Relaxed structures from a DFT study of Th at the Σ9 (114)[1-10] symmetric tilt grain boundary in fcc Ir

They can include metastable forms and reference structures, such as a clean host or a free molecule. Learned potentials proposed many of the starting structures, and made any amorphous part.

A periodic cell (Ir199Th), relaxed in r2SCAN with the first 36 atoms held:
200
Lattice="10.8752 0 0 5.4376 11.5349 0 0 0 23.2829" pbc="T T T"
Ir 4.758 9.458 0.509
Ir 7.477 9.458 0.509
Ir 10.196 9.458 0.509
Ir 12.914 9.458 0.509
Ir 3.399 4.571 0.567
Ir 6.117 4.571 0.567
Ir 8.836 4.571 0.567
Ir 11.555 4.571 0.567
Ir 0.68 0.226 0.78
Ir 3.399 0.226 0.78
Ir 6.117 0.226 0.78
Ir 8.836 0.226 0.78
Ir 6.117 7.232 1.702
Ir 8.836 7.232 1.702
Ir 11.555 7.232 1.702
Ir 14.274 7.232 1.702
Ir 2.039 2.496 1.785
Ir 4.758 2.496 1.785
Ir 7.477 2.496 1.785
Ir 10.196 2.496 1.785
Ir 4.758 4.405 21.476
Ir 7.477 4.405 21.476
Ir 10.196 4.405 21.476
Ir 12.914 4.405 21.476
Ir 6.117 8.802 21.663
Ir 8.836 8.802 21.663
Ir 11.555 8.802 21.663
Ir 14.274 8.802 21.663
Ir 2.039 1.825 22.407
Ir 4.758 1.825 22.407
Ir 7.477 1.825 22.407
Ir 10.196 1.825 22.407
Ir 4.758 6.691 22.827
Ir 7.477 6.691 22.827
Ir 10.196 6.691 22.827
Ir 12.914 6.691 22.827
Ir 6.12 9.705 2.715
Ir 8.834 9.705 2.715
Ir 11.55 9.701 2.715
Ir 14.28 9.702 2.715
Ir 4.757 5.188 2.869
Ir 7.477 5.194 2.872
Ir 10.198 5.188 2.869
Ir 12.915 5.186 2.867
Ir 0.681 0.726 3.389
Ir 3.398 0.725 3.389
Ir 6.121 0.727 3.384
Ir 8.833 0.726 3.384
Ir 4.765 7.781 3.956
Ir 7.477 7.784 3.963
Ir 10.189 7.781 3.955
Ir 12.915 7.78 3.959
Ir 3.399 3.277 4.179
Ir 6.122 3.275 4.169
Ir 8.834 3.275 4.169
Ir 11.557 3.278 4.179
Ir 7.477 10.397 4.891
Ir 10.208 10.386 4.857
Ir 12.915 10.382 4.874
Ir 15.623 10.386 4.858
Ir 6.114 5.842 5.175
Ir 8.841 5.842 5.175
Ir 3.398 5.851 5.181
Ir 11.556 5.852 5.181
Ir 2.041 1.376 5.645
Ir 4.757 1.374 5.628
Ir 7.479 1.367 5.63
Ir 10.201 1.374 5.628
Ir 6.127 8.471 6.213
Ir 8.829 8.472 6.213
Ir 11.549 8.463 6.204
Ir 14.282 8.463 6.204
Ir 4.773 3.925 6.434
Ir 10.18 3.925 6.435
Ir 2.039 3.913 6.454
Ir 7.477 3.892 6.452
Ir 6.116 10.992 7.148
Ir 8.84 10.992 7.148
Ir 11.555 10.979 7.115
Ir 14.277 10.979 7.114
Ir 7.478 6.488 7.434
Ir 4.774 6.546 7.457
Ir 10.182 6.546 7.457
Ir 12.915 6.542 7.458
Ir 3.408 2.02 7.868
Ir 6.117 1.954 7.91
Ir 8.838 1.953 7.91
Ir 11.547 2.019 7.869
Ir 7.478 9.033 8.53
Ir 4.776 9.066 8.524
Ir 10.178 9.066 8.525
Ir 12.915 9.066 8.507
Ir 3.42 4.629 8.61
Ir 6.118 4.579 8.624
Ir 8.837 4.578 8.624
Ir 11.535 4.629 8.61
Ir 4.858 0.084 9.412
Ir 10.103 0.082 9.414
Ir 7.48 0.097 9.499
Ir 6.104 7.047 9.747
Ir 8.851 7.046 9.746
Th 2.043 0.192 9.848
Ir 3.397 7.124 9.788
Ir 11.558 7.124 9.788
Ir 4.748 2.763 10.027
Ir 7.477 2.757 10.027
Ir 10.207 2.764 10.027
Ir 2.039 2.967 10.042
Ir 11.571 9.653 10.793
Ir 14.261 9.652 10.794
Ir 6.065 9.396 10.941
Ir 8.892 9.391 10.944
Ir 3.418 4.917 11.201
Ir 6.123 4.872 11.197
Ir 8.833 4.871 11.197
Ir 11.538 4.918 11.201
Ir 3.382 2.016 12.136
Ir 6.106 2.037 12.138
Ir 8.848 2.036 12.138
Ir 11.571 2.016 12.136
Ir 7.478 7.14 12.114
Ir 4.763 7.018 12.201
Ir 10.194 7.02 12.201
Ir 12.915 7.077 12.158
Ir 10.193 11.263 12.417
Ir 12.916 11.29 12.409
Ir 15.64 11.263 12.418
Ir 7.48 11.145 12.606
Ir 2.04 4.272 13.323
Ir 4.766 4.29 13.337
Ir 7.478 4.27 13.334
Ir 10.19 4.289 13.338
Ir 11.561 9.046 13.496
Ir 14.27 9.047 13.497
Ir 6.105 9.005 13.603
Ir 8.849 9.003 13.606
Ir 2.039 1.809 14.356
Ir 4.756 1.816 14.352
Ir 7.477 1.816 14.354
Ir 10.197 1.815 14.352
Ir 3.394 6.336 14.498
Ir 6.123 6.332 14.504
Ir 8.833 6.332 14.504
Ir 11.561 6.335 14.497
Ir 12.915 10.822 15.045
Ir 10.204 10.818 15.06
Ir 15.627 10.818 15.061
Ir 7.478 10.817 15.165
Ir 3.399 3.747 15.59
Ir 6.118 3.747 15.596
Ir 8.836 3.747 15.596
Ir 11.555 3.747 15.59
Ir 4.751 8.247 15.846
Ir 10.203 8.247 15.846
Ir 12.915 8.249 15.832
Ir 7.477 8.235 15.861
Ir 0.675 1.157 16.548
Ir 3.404 1.157 16.548
Ir 6.12 1.157 16.54
Ir 8.834 1.157 16.54
Ir 4.758 5.683 16.829
Ir 7.478 5.68 16.834
Ir 10.197 5.683 16.829
Ir 12.915 5.682 16.826
Ir 6.106 10.159 17.304
Ir 8.848 10.16 17.304
Ir 11.558 10.157 17.281
Ir 14.272 10.157 17.281
Ir 2.039 3.094 17.856
Ir 4.76 3.092 17.858
Ir 7.477 3.093 17.858
Ir 10.194 3.092 17.857
Ir 6.112 7.62 18.118
Ir 8.841 7.621 18.117
Ir 11.559 7.621 18.113
Ir 14.27 7.622 18.113
Ir 2.039 0.562 18.792
Ir 4.761 0.559 18.79
Ir 7.477 0.558 18.785
Ir 10.192 0.56 18.789
Ir 3.4 5.017 19.12
Ir 6.118 5.017 19.125
Ir 8.835 5.017 19.126
Ir 11.554 5.017 19.119
Ir 12.915 9.571 19.549
Ir 4.754 9.573 19.554
Ir 7.477 9.573 19.553
Ir 10.2 9.572 19.554
Ir 3.398 2.49 20.162
Ir 6.116 2.49 20.163
Ir 8.836 2.49 20.163
Ir 11.554 2.49 20.162
Ir 4.754 6.945 20.289
Ir 7.476 6.947 20.287
Ir 10.199 6.946 20.289
Ir 12.914 6.942 20.292
Ir 6.117 11.435 21.091
Ir 8.836 11.435 21.091
Ir 11.555 11.434 21.086
Ir 14.274 11.434 21.087

A periodic cell (Ir199Th), relaxed in r2SCAN with the first 36 atoms held:
200
Lattice="10.8752 0 0 5.4376 11.5349 0 0 0 23.2829" pbc="T T T"
Ir 4.758 9.458 0.509
Ir 7.477 9.458 0.509
Ir 10.196 9.458 0.509
Ir 12.914 9.458 0.509
Ir 3.399 4.571 0.567
Ir 6.117 4.571 0.567
Ir 8.836 4.571 0.567
Ir 11.555 4.571 0.567
Ir 0.68 0.226 0.78
Ir 3.399 0.226 0.78
Ir 6.117 0.226 0.78
Ir 8.836 0.226 0.78
Ir 6.117 7.232 1.702
Ir 8.836 7.232 1.702
Ir 11.555 7.232 1.702
Ir 14.274 7.232 1.702
Ir 2.039 2.496 1.785
Ir 4.758 2.496 1.785
Ir 7.477 2.496 1.785
Ir 10.196 2.496 1.785
Ir 4.758 4.405 21.476
Ir 7.477 4.405 21.476
Ir 10.196 4.405 21.476
Ir 12.914 4.405 21.476
Ir 6.117 8.802 21.663
Ir 8.836 8.802 21.663
Ir 11.555 8.802 21.663
Ir 14.274 8.802 21.663
Ir 2.039 1.825 22.407
Ir 4.758 1.825 22.407
Ir 7.477 1.825 22.407
Ir 10.196 1.825 22.407
Ir 4.758 6.691 22.827
Ir 7.477 6.691 22.827
Ir 10.196 6.691 22.827
Ir 12.914 6.691 22.827
Ir 6.121 9.677 2.719
Ir 8.833 9.677 2.719
Ir 11.556 9.677 2.722
Ir 14.273 9.676 2.722
Ir 4.759 5.17 2.867
Ir 7.477 5.17 2.865
Ir 10.195 5.17 2.867
Ir 12.914 5.173 2.87
Ir 0.678 0.7 3.382
Ir 3.399 0.7 3.382
Ir 6.118 0.701 3.378
Ir 8.835 0.701 3.378
Ir 4.757 7.745 3.957
Ir 7.477 7.741 3.956
Ir 10.197 7.745 3.957
Ir 12.914 7.747 3.96
Ir 3.401 3.251 4.175
Ir 6.119 3.252 4.175
Ir 8.836 3.252 4.174
Ir 11.555 3.251 4.175
Ir 7.477 10.357 4.881
Ir 10.191 10.358 4.873
Ir 12.914 10.363 4.876
Ir 15.638 10.358 4.873
Ir 3.396 5.804 5.181
Ir 6.118 5.805 5.182
Ir 8.835 5.805 5.182
Ir 11.557 5.804 5.181
Ir 2.04 1.339 5.614
Ir 4.757 1.341 5.618
Ir 7.478 1.349 5.611
Ir 10.197 1.341 5.618
Ir 6.12 8.417 6.191
Ir 8.834 8.417 6.191
Ir 11.557 8.421 6.202
Ir 14.272 8.421 6.202
Ir 2.038 3.85 6.453
Ir 4.763 3.858 6.453
Ir 7.476 3.865 6.457
Ir 10.189 3.858 6.453
Ir 6.115 10.94 7.136
Ir 8.839 10.94 7.135
Ir 11.539 10.929 7.126
Ir 14.289 10.93 7.125
Ir 4.76 6.473 7.448
Ir 10.194 6.474 7.448
Ir 12.915 6.473 7.449
Ir 7.477 6.488 7.459
Ir 3.394 1.902 7.903
Ir 6.11 1.919 7.903
Ir 8.844 1.919 7.903
Ir 11.56 1.903 7.903
Ir 4.763 9.014 8.481
Ir 7.476 9.025 8.491
Ir 10.19 9.014 8.481
Ir 12.915 9.016 8.529
Ir 3.403 4.532 8.623
Ir 11.55 4.532 8.622
Ir 6.121 4.553 8.639
Ir 8.832 4.553 8.639
Ir 7.478 0.085 9.275
Ir 4.797 0.015 9.507
Ir 10.16 0.017 9.507
Ir 2.041 0.051 9.462
Ir 3.397 6.998 9.716
Ir 11.557 6.997 9.715
Ir 6.126 7.085 9.758
Ir 8.826 7.084 9.758
Ir 2.039 2.712 10.009
Ir 4.751 2.717 10.004
Ir 7.476 2.704 10.037
Ir 10.203 2.718 10.004
Ir 11.433 9.358 10.848
Ir 14.398 9.36 10.849
Ir 6.146 9.641 10.774
Ir 8.809 9.64 10.774
Ir 11.561 4.85 11.197
Ir 3.394 4.85 11.197
Ir 6.119 4.904 11.2
Ir 8.835 4.904 11.199
Ir 4.74 7.085 12.125
Ir 10.215 7.084 12.124
Ir 12.915 7.165 12.096
Ir 3.39 2.191 12.176
Ir 11.564 2.193 12.176
Ir 6.043 2.377 12.199
Ir 8.91 2.379 12.199
Ir 7.478 7.06 12.156
Th 12.916 11.405 12.206
Ir 7.478 11.382 12.348
Ir 10.095 11.371 12.369
Ir 15.736 11.371 12.368
Ir 12.915 4.33 13.363
Ir 4.742 4.399 13.386
Ir 7.477 4.373 13.374
Ir 10.213 4.4 13.385
Ir 6.121 9.081 13.492
Ir 8.834 9.08 13.493
Ir 11.52 8.992 13.58
Ir 14.309 8.99 13.582
Ir 2.039 1.848 14.369
Ir 4.763 1.846 14.363
Ir 10.19 1.845 14.362
Ir 7.476 1.89 14.405
Ir 3.386 6.388 14.52
Ir 6.115 6.423 14.504
Ir 8.839 6.422 14.505
Ir 11.568 6.388 14.52
Ir 7.478 10.855 15.026
Ir 10.212 10.857 15.027
Ir 15.618 10.857 15.028
Ir 12.915 10.872 15.126
Ir 3.396 3.786 15.616
Ir 6.103 3.813 15.619
Ir 8.85 3.812 15.619
Ir 11.558 3.786 15.616
Ir 7.477 8.305 15.837
Ir 4.756 8.305 15.863
Ir 10.198 8.306 15.862
Ir 12.914 8.309 15.85
Ir 6.113 1.183 16.548
Ir 8.84 1.183 16.547
Ir 0.682 1.184 16.55
Ir 3.397 1.184 16.551
Ir 4.756 5.721 16.842
Ir 7.477 5.729 16.834
Ir 10.199 5.721 16.841
Ir 12.915 5.72 16.845
Ir 6.12 10.194 17.278
Ir 8.835 10.194 17.278
Ir 11.541 10.192 17.313
Ir 14.289 10.192 17.313
Ir 2.039 3.109 17.864
Ir 4.755 3.113 17.865
Ir 7.477 3.113 17.863
Ir 10.199 3.113 17.865
Ir 6.122 7.658 18.114
Ir 8.831 7.658 18.114
Ir 11.554 7.656 18.117
Ir 14.274 7.656 18.116
Ir 2.039 0.577 18.791
Ir 4.756 0.579 18.791
Ir 7.477 0.582 18.794
Ir 10.197 0.579 18.791
Ir 3.396 5.033 19.133
Ir 6.117 5.035 19.122
Ir 8.837 5.035 19.122
Ir 11.558 5.033 19.133
Ir 7.477 9.588 19.549
Ir 4.762 9.589 19.553
Ir 10.192 9.589 19.553
Ir 12.915 9.593 19.562
Ir 3.399 2.5 20.168
Ir 6.116 2.502 20.166
Ir 8.836 2.502 20.166
Ir 11.553 2.5 20.168
Ir 4.76 6.959 20.286
Ir 7.477 6.955 20.29
Ir 10.193 6.96 20.286
Ir 12.914 6.963 20.285
Ir 6.119 11.442 21.092
Ir 8.834 11.442 21.092
Ir 11.554 11.443 21.091
Ir 14.275 11.443 21.091

A periodic cell (Ir199Th), relaxed in r2SCAN with the first 36 atoms held:
200
Lattice="10.8752 0 0 5.4376 11.5349 0 0 0 23.2829" pbc="T T T"
Ir 4.758 9.458 0.509
Ir 7.477 9.458 0.509
Ir 10.196 9.458 0.509
Ir 12.914 9.458 0.509
Ir 3.399 4.571 0.567
Ir 6.117 4.571 0.567
Ir 8.836 4.571 0.567
Ir 11.555 4.571 0.567
Ir 0.68 0.226 0.78
Ir 3.399 0.226 0.78
Ir 6.117 0.226 0.78
Ir 8.836 0.226 0.78
Ir 6.117 7.232 1.702
Ir 8.836 7.232 1.702
Ir 11.555 7.232 1.702
Ir 14.274 7.232 1.702
Ir 2.039 2.496 1.785
Ir 4.758 2.496 1.785
Ir 7.477 2.496 1.785
Ir 10.196 2.496 1.785
Ir 4.758 4.405 21.476
Ir 7.477 4.405 21.476
Ir 10.196 4.405 21.476
Ir 12.914 4.405 21.476
Ir 6.117 8.802 21.663
Ir 8.836 8.802 21.663
Ir 11.555 8.802 21.663
Ir 14.274 8.802 21.663
Ir 2.039 1.825 22.407
Ir 4.758 1.825 22.407
Ir 7.477 1.825 22.407
Ir 10.196 1.825 22.407
Ir 4.758 6.691 22.827
Ir 7.477 6.691 22.827
Ir 10.196 6.691 22.827
Ir 12.914 6.691 22.827
Ir 6.118 9.701 2.709
Ir 8.838 9.699 2.711
Ir 11.556 9.699 2.714
Ir 14.272 9.7 2.711
Ir 4.762 5.188 2.869
Ir 7.473 5.189 2.869
Ir 10.194 5.193 2.875
Ir 12.917 5.194 2.876
Ir 0.679 0.72 3.376
Ir 3.4 0.716 3.376
Ir 6.117 0.719 3.378
Ir 8.834 0.716 3.376
Ir 10.196 7.772 3.948
Ir 12.914 7.772 3.948
Ir 4.757 7.777 3.951
Ir 7.478 7.776 3.951
Ir 3.401 3.273 4.162
Ir 6.118 3.277 4.168
Ir 8.835 3.273 4.161
Ir 11.556 3.277 4.161
Ir 7.476 10.383 4.874
Ir 10.198 10.383 4.881
Ir 12.913 10.383 4.882
Ir 15.635 10.384 4.874
Ir 3.402 5.843 5.183
Ir 8.833 5.842 5.182
Ir 11.555 5.844 5.193
Ir 6.117 5.851 5.198
Ir 2.039 1.369 5.596
Ir 4.76 1.377 5.601
Ir 7.477 1.377 5.601
Ir 10.198 1.369 5.596
Ir 6.118 8.441 6.191
Ir 8.82 8.433 6.169
Ir 11.555 8.446 6.196
Ir 14.291 8.434 6.169
Ir 2.05 3.896 6.429
Ir 4.761 3.908 6.442
Ir 7.473 3.908 6.442
Ir 10.183 3.896 6.43
Ir 6.118 10.982 7.116
Ir 8.835 10.98 7.12
Ir 11.556 10.967 7.147
Ir 14.277 10.981 7.121
Ir 4.759 6.529 7.49
Ir 7.477 6.528 7.488
Ir 10.192 6.514 7.464
Ir 12.92 6.515 7.465
Ir 3.387 1.998 7.852
Ir 6.118 1.962 7.88
Ir 8.847 1.998 7.851
Ir 11.555 1.978 7.861
Ir 4.76 9.053 8.497
Ir 7.474 9.053 8.498
Ir 10.177 9.054 8.464
Ir 12.934 9.054 8.463
Ir 11.555 4.535 8.6
Ir 3.403 4.585 8.627
Ir 6.117 4.578 8.629
Ir 8.831 4.585 8.627
Ir 2.037 0.132 9.377
Ir 4.756 0.139 9.366
Ir 7.482 0.14 9.368
Ir 10.202 0.132 9.378
Ir 11.554 6.951 9.719
Ir 6.117 7.162 9.845
Ir 3.389 7.168 9.853
Ir 8.846 7.167 9.852
Ir 2.045 2.725 9.999
Ir 4.764 2.737 10.009
Ir 7.472 2.737 10.008
Ir 10.19 2.726 9.999
Ir 8.728 9.795 10.733
Ir 14.385 9.794 10.733
Ir 6.119 9.76 10.759
Th 11.557 9.423 11.023
Ir 3.401 4.842 11.182
Ir 8.834 4.843 11.182
Ir 11.556 4.785 11.192
Ir 6.118 4.855 11.182
Ir 6.117 2.096 12.152
Ir 11.555 2.136 12.162
Ir 3.39 2.18 12.163
Ir 8.845 2.183 12.164
Ir 10.184 6.888 12.247
Ir 12.926 6.888 12.245
Ir 4.752 6.962 12.214
Ir 7.483 6.964 12.214
Ir 7.455 11.353 12.443
Ir 15.658 11.353 12.444
Ir 10.109 11.405 12.501
Ir 13.004 11.407 12.5
Ir 2.042 4.293 13.366
Ir 4.763 4.323 13.357
Ir 7.473 4.324 13.357
Ir 10.194 4.293 13.366
Ir 6.117 9.028 13.441
Ir 8.859 9.067 13.38
Ir 14.251 9.066 13.38
Ir 11.555 8.946 13.748
Ir 2.039 1.833 14.376
Ir 10.195 1.833 14.376
Ir 4.763 1.852 14.382
Ir 7.471 1.851 14.381
Ir 3.402 6.357 14.543
Ir 6.118 6.365 14.537
Ir 8.833 6.357 14.543
Ir 11.555 6.338 14.565
Ir 7.476 10.815 15.037
Ir 15.635 10.815 15.037
Ir 10.187 10.82 15.063
Ir 12.924 10.82 15.062
Ir 3.398 3.764 15.617
Ir 6.117 3.781 15.616
Ir 8.835 3.764 15.617
Ir 11.555 3.766 15.618
Ir 4.761 8.268 15.841
Ir 7.473 8.268 15.842
Ir 10.168 8.249 15.898
Ir 12.941 8.25 15.898
Ir 0.679 1.147 16.545
Ir 3.396 1.162 16.549
Ir 8.838 1.162 16.549
Ir 6.117 1.158 16.551
Ir 4.759 5.692 16.857
Ir 7.475 5.691 16.858
Ir 10.193 5.689 16.868
Ir 12.917 5.689 16.869
Ir 6.118 10.164 17.274
Ir 8.831 10.168 17.282
Ir 11.555 10.174 17.295
Ir 14.279 10.169 17.281
Ir 2.035 3.093 17.863
Ir 4.758 3.093 17.863
Ir 7.477 3.093 17.863
Ir 10.199 3.093 17.863
Ir 6.116 7.637 18.113
Ir 8.826 7.635 18.127
Ir 11.554 7.638 18.13
Ir 14.282 7.635 18.127
Ir 2.039 0.561 18.79
Ir 4.756 0.565 18.793
Ir 7.478 0.565 18.793
Ir 10.196 0.561 18.791
Ir 3.401 5.015 19.14
Ir 6.117 5.008 19.144
Ir 8.834 5.015 19.139
Ir 11.554 5.013 19.144
Ir 4.759 9.579 19.553
Ir 7.476 9.579 19.554
Ir 10.194 9.583 19.559
Ir 12.916 9.583 19.559
Ir 3.397 2.49 20.166
Ir 6.116 2.488 20.168
Ir 8.835 2.49 20.166
Ir 11.554 2.491 20.166
Ir 4.764 6.949 20.291
Ir 7.469 6.949 20.291
Ir 10.191 6.953 20.289
Ir 12.916 6.953 20.289
Ir 6.117 11.437 21.09
Ir 8.834 11.436 21.092
Ir 11.554 11.435 21.093
Ir 14.275 11.436 21.092

A periodic cell (Ir199Th), relaxed in r2SCAN with the first 36 atoms held:
200
Lattice="10.8752 0 0 5.4376 11.5349 0 0 0 23.2829" pbc="T T T"
Ir 4.758 9.458 0.509
Ir 7.477 9.458 0.509
Ir 10.196 9.458 0.509
Ir 12.914 9.458 0.509
Ir 3.399 4.571 0.567
Ir 6.117 4.571 0.567
Ir 8.836 4.571 0.567
Ir 11.555 4.571 0.567
Ir 0.68 0.226 0.78
Ir 3.399 0.226 0.78
Ir 6.117 0.226 0.78
Ir 8.836 0.226 0.78
Ir 6.117 7.232 1.702
Ir 8.836 7.232 1.702
Ir 11.555 7.232 1.702
Ir 14.274 7.232 1.702
Ir 2.039 2.496 1.785
Ir 4.758 2.496 1.785
Ir 7.477 2.496 1.785
Ir 10.196 2.496 1.785
Ir 4.758 4.405 21.476
Ir 7.477 4.405 21.476
Ir 10.196 4.405 21.476
Ir 12.914 4.405 21.476
Ir 6.117 8.802 21.663
Ir 8.836 8.802 21.663
Ir 11.555 8.802 21.663
Ir 14.274 8.802 21.663
Ir 2.039 1.825 22.407
Ir 4.758 1.825 22.407
Ir 7.477 1.825 22.407
Ir 10.196 1.825 22.407
Ir 4.758 6.691 22.827
Ir 7.477 6.691 22.827
Ir 10.196 6.691 22.827
Ir 12.914 6.691 22.827
Ir 6.118 9.698 2.711
Ir 8.837 9.697 2.714
Ir 11.556 9.697 2.715
Ir 14.275 9.697 2.714
Ir 4.757 5.198 2.88
Ir 7.478 5.198 2.879
Ir 10.195 5.197 2.879
Ir 12.916 5.197 2.878
Ir 0.679 0.719 3.372
Ir 3.397 0.719 3.374
Ir 6.116 0.719 3.373
Ir 8.835 0.719 3.374
Ir 4.761 7.772 3.952
Ir 7.475 7.772 3.952
Ir 10.196 7.774 3.952
Ir 12.915 7.774 3.952
Ir 3.399 3.276 4.162
Ir 6.118 3.277 4.163
Ir 8.837 3.276 4.162
Ir 11.556 3.277 4.162
Ir 7.475 10.384 4.873
Ir 10.195 10.386 4.876
Ir 12.917 10.386 4.875
Ir 15.636 10.384 4.874
Ir 3.398 5.855 5.201
Ir 6.117 5.85 5.202
Ir 8.837 5.855 5.201
Ir 11.555 5.856 5.199
Ir 2.038 1.377 5.593
Ir 4.758 1.376 5.595
Ir 7.478 1.376 5.595
Ir 10.198 1.377 5.593
Ir 8.829 8.45 6.189
Ir 14.283 8.45 6.189
Ir 6.118 8.45 6.203
Ir 11.556 8.451 6.193
Ir 2.034 3.909 6.437
Ir 4.758 3.904 6.437
Ir 7.476 3.904 6.437
Ir 10.199 3.909 6.437
Ir 6.119 10.976 7.12
Ir 8.832 10.984 7.115
Ir 11.556 10.982 7.116
Ir 14.28 10.985 7.115
Ir 4.759 6.535 7.495
Ir 7.476 6.535 7.496
Ir 10.2 6.533 7.497
Ir 12.912 6.533 7.497
Ir 3.388 1.982 7.848
Ir 8.847 1.982 7.848
Ir 6.117 1.972 7.868
Ir 11.555 1.96 7.869
Ir 10.179 9.039 8.469
Ir 12.933 9.038 8.468
Ir 4.757 9.055 8.505
Ir 7.478 9.055 8.504
Ir 3.397 4.592 8.606
Ir 6.117 4.59 8.615
Ir 8.837 4.592 8.606
Ir 11.555 4.576 8.617
Ir 2.04 0.114 9.409
Ir 10.199 0.114 9.409
Ir 4.717 0.174 9.377
Ir 7.521 0.175 9.378
Ir 3.395 7.151 9.846
Ir 8.84 7.151 9.845
Ir 6.118 7.172 9.863
Ir 11.555 7.196 9.897
Ir 2.04 2.722 9.986
Ir 4.746 2.739 9.984
Ir 7.488 2.74 9.984
Ir 10.195 2.722 9.986
Ir 11.557 9.869 10.537
Ir 6.119 9.766 10.732
Ir 8.864 9.737 10.77
Ir 14.249 9.737 10.77
Ir 3.426 4.778 11.152
Ir 6.117 4.826 11.163
Ir 8.81 4.779 11.152
Ir 11.555 4.798 11.162
Ir 4.757 0.01 12.191
Ir 7.481 0.01 12.194
Ir 11.555 2.185 12.168
Ir 3.364 2.26 12.177
Ir 6.118 2.274 12.161
Ir 8.871 2.26 12.177
Ir 10.144 6.787 12.215
Ir 12.966 6.787 12.216
Ir 4.769 6.907 12.206
Ir 7.467 6.904 12.208
Ir 7.498 11.355 12.393
Ir 15.617 11.359 12.392
Th 11.555 9.087 13.216
Ir 6.117 9.102 13.316
Ir 2.041 4.31 13.37
Ir 4.764 4.339 13.37
Ir 7.472 4.339 13.37
Ir 10.194 4.31 13.369
Ir 8.715 8.905 13.522
Ir 14.394 8.904 13.523
Ir 4.759 1.808 14.34
Ir 7.475 1.807 14.339
Ir 2.041 1.795 14.357
Ir 10.193 1.795 14.356
Ir 11.556 6.313 14.577
Ir 3.395 6.364 14.556
Ir 6.118 6.361 14.554
Ir 8.841 6.364 14.555
Ir 7.486 10.795 15.011
Ir 15.626 10.794 15.01
Ir 10.177 10.851 15.06
Ir 12.936 10.851 15.06
Ir 3.401 3.747 15.609
Ir 6.117 3.74 15.61
Ir 8.834 3.746 15.61
Ir 11.555 3.713 15.621
Ir 4.765 8.258 15.877
Ir 7.47 8.258 15.877
Ir 10.186 8.27 15.869
Ir 12.924 8.27 15.869
Ir 0.679 1.155 16.549
Ir 6.117 1.166 16.539
Ir 3.38 1.173 16.557
Ir 8.855 1.172 16.557
Ir 4.76 5.676 16.859
Ir 7.475 5.677 16.858
Ir 10.196 5.677 16.855
Ir 12.914 5.678 16.855
Ir 11.555 10.162 17.25
Ir 6.118 10.162 17.265
Ir 8.83 10.168 17.277
Ir 14.282 10.168 17.277
Ir 2.042 3.086 17.863
Ir 4.758 3.09 17.858
Ir 7.477 3.09 17.858
Ir 10.193 3.087 17.863
Ir 6.116 7.621 18.131
Ir 8.819 7.624 18.136
Ir 11.554 7.631 18.112
Ir 14.289 7.624 18.137
Ir 2.038 0.559 18.793
Ir 4.759 0.561 18.787
Ir 7.476 0.561 18.787
Ir 10.197 0.559 18.793
Ir 3.396 5.007 19.148
Ir 6.117 5.008 19.141
Ir 8.838 5.007 19.148
Ir 11.555 5.014 19.131
Ir 10.199 9.576 19.544
Ir 12.911 9.576 19.543
Ir 4.761 9.578 19.551
Ir 7.474 9.578 19.551
Ir 3.399 2.487 20.169
Ir 6.116 2.487 20.165
Ir 8.834 2.487 20.168
Ir 11.554 2.492 20.17
Ir 4.755 6.95 20.292
Ir 7.478 6.95 20.292
Ir 10.196 6.951 20.287
Ir 12.912 6.951 20.288
Ir 6.117 11.435 21.089
Ir 8.837 11.433 21.087
Ir 11.555 11.435 21.086
Ir 14.273 11.433 21.087
